Relaxed structures: Pnma Ca2Ge(100) on Fm-3m BaSe(100)

1 cell of Ca2Ge(100) on 2 of BaSe(100), with [010] along [011]; the film is strained by +3.9% and −3.1% in the plane and −0.2% along its normal. The learned potential PET-MAD placed the film on the substrate, for up to three pairs of terminations. DFT then relaxed up to 6 Å on each side of the interface, with the rest of the substrate held and the rest of the film rigid, and the same atoms of each slab alone.

The interface (12 Ba, 24 Ca, 12 Ge and 12 Se atoms), relaxed in r2SCAN+rVV10:
60
Lattice="4.6734 0 0 0 9.3468 0 0 0 53.76" pbc="T T F"
Se 0.002 0.005 6.524
Ba 2.339 2.341 6.547
Se 0.002 4.679 6.524
Ba 2.339 7.014 6.547
Ba 0.003 0.005 9.776
Se 2.338 2.343 9.782
Ba 0.003 4.679 9.776
Se 2.338 7.017 9.782
Se 0 0 13.097
Ba 2.337 2.337 13.097
Se 0 4.673 13.097
Ba 2.337 7.01 13.097
Ba 0 0 16.402
Se 2.337 2.337 16.402
Ba 0 4.673 16.402
Se 2.337 7.01 16.402
Ba 2.33 2.299 19.709
Se 4.667 4.673 19.665
Ba 2.331 7.061 19.664
Se 4.667 0.014 19.805
Ba 4.662 4.667 22.861
Se 2.326 7.01 22.872
Se 2.326 2.382 23.02
Ba 4.662 0.028 23.442
Ca 2.325 6.497 25.607
Ca 2.325 2.807 25.874
Ge 4.661 4.754 26.676
Ge 2.324 0.001 26.895
Ca 4.661 7.772 27.703
Ca 4.661 2.023 28.499
Ca 2.324 5.251 28.936
Ca 2.325 9.012 29.961
Ge 2.325 2.608 30.697
Ge 4.662 7.256 30.703
Ca 4.66 4.312 31.4
Ca 4.662 0.657 32.436
Ca 2.328 6.637 32.725
Ca 2.326 2.981 33.761
Ge 2.326 0.009 34.499
Ge 4.661 4.679 34.457
Ca 4.665 7.651 35.197
Ca 4.663 1.959 36.235
Ca 2.324 5.325 36.521
Ca 2.326 8.981 37.559
Ge 2.325 2.608 38.293
Ge 4.663 7.284 38.264
Ca 4.66 4.312 38.996
Ca 4.662 0.657 40.032
Ca 2.328 6.637 40.322
Ca 2.326 2.981 41.358
Ge 2.326 0.009 42.095
Ge 4.661 4.679 42.054
Ca 4.665 7.63 42.751
Ca 4.665 1.952 43.838
Ca 2.327 5.308 44.194
Ca 2.329 8.798 45.08
Ge 4.666 7.196 45.754
Ge 2.321 2.453 46.16
Ca 4.654 4.424 46.801
Ca 4.659 0.704 47.286

The strained slab of Pnma Ca2Ge(100) alone (24 Ca and 12 Ge atoms), relaxed in r2SCAN+rVV10:
36
Lattice="4.6734 0 0 0 9.3468 0 0 0 35.84" pbc="T T F"
Ca 2.329 6.561 7.004
Ca 2.33 2.851 7.454
Ge 4.666 4.832 8.155
Ge 2.328 0.09 8.558
Ca 4.665 7.839 9.187
Ca 4.668 1.996 10.062
Ca 2.329 5.33 10.458
Ca 2.33 9.017 11.531
Ge 2.33 2.625 12.228
Ge 4.667 7.251 12.225
Ca 4.666 4.329 12.93
Ca 4.667 0.674 13.966
Ca 2.333 6.654 14.256
Ca 2.331 2.998 15.292
Ge 2.332 0.027 16.029
Ge 4.666 4.697 15.988
Ca 4.67 7.668 16.728
Ca 4.669 1.976 17.765
Ca 2.329 5.342 18.052
Ca 2.331 8.998 19.089
Ge 2.33 2.625 19.824
Ge 4.668 7.301 19.794
Ca 4.666 4.329 20.527
Ca 4.667 0.674 21.563
Ca 2.333 6.654 21.852
Ca 2.331 2.998 22.888
Ge 2.332 0.027 23.626
Ge 4.666 4.697 23.584
Ca 4.67 7.647 24.282
Ca 4.67 1.97 25.369
Ca 2.332 5.326 25.724
Ca 2.334 8.815 26.611
Ge 4.671 7.214 27.285
Ge 2.326 2.47 27.691
Ca 4.66 4.441 28.332
Ca 4.664 0.722 28.816
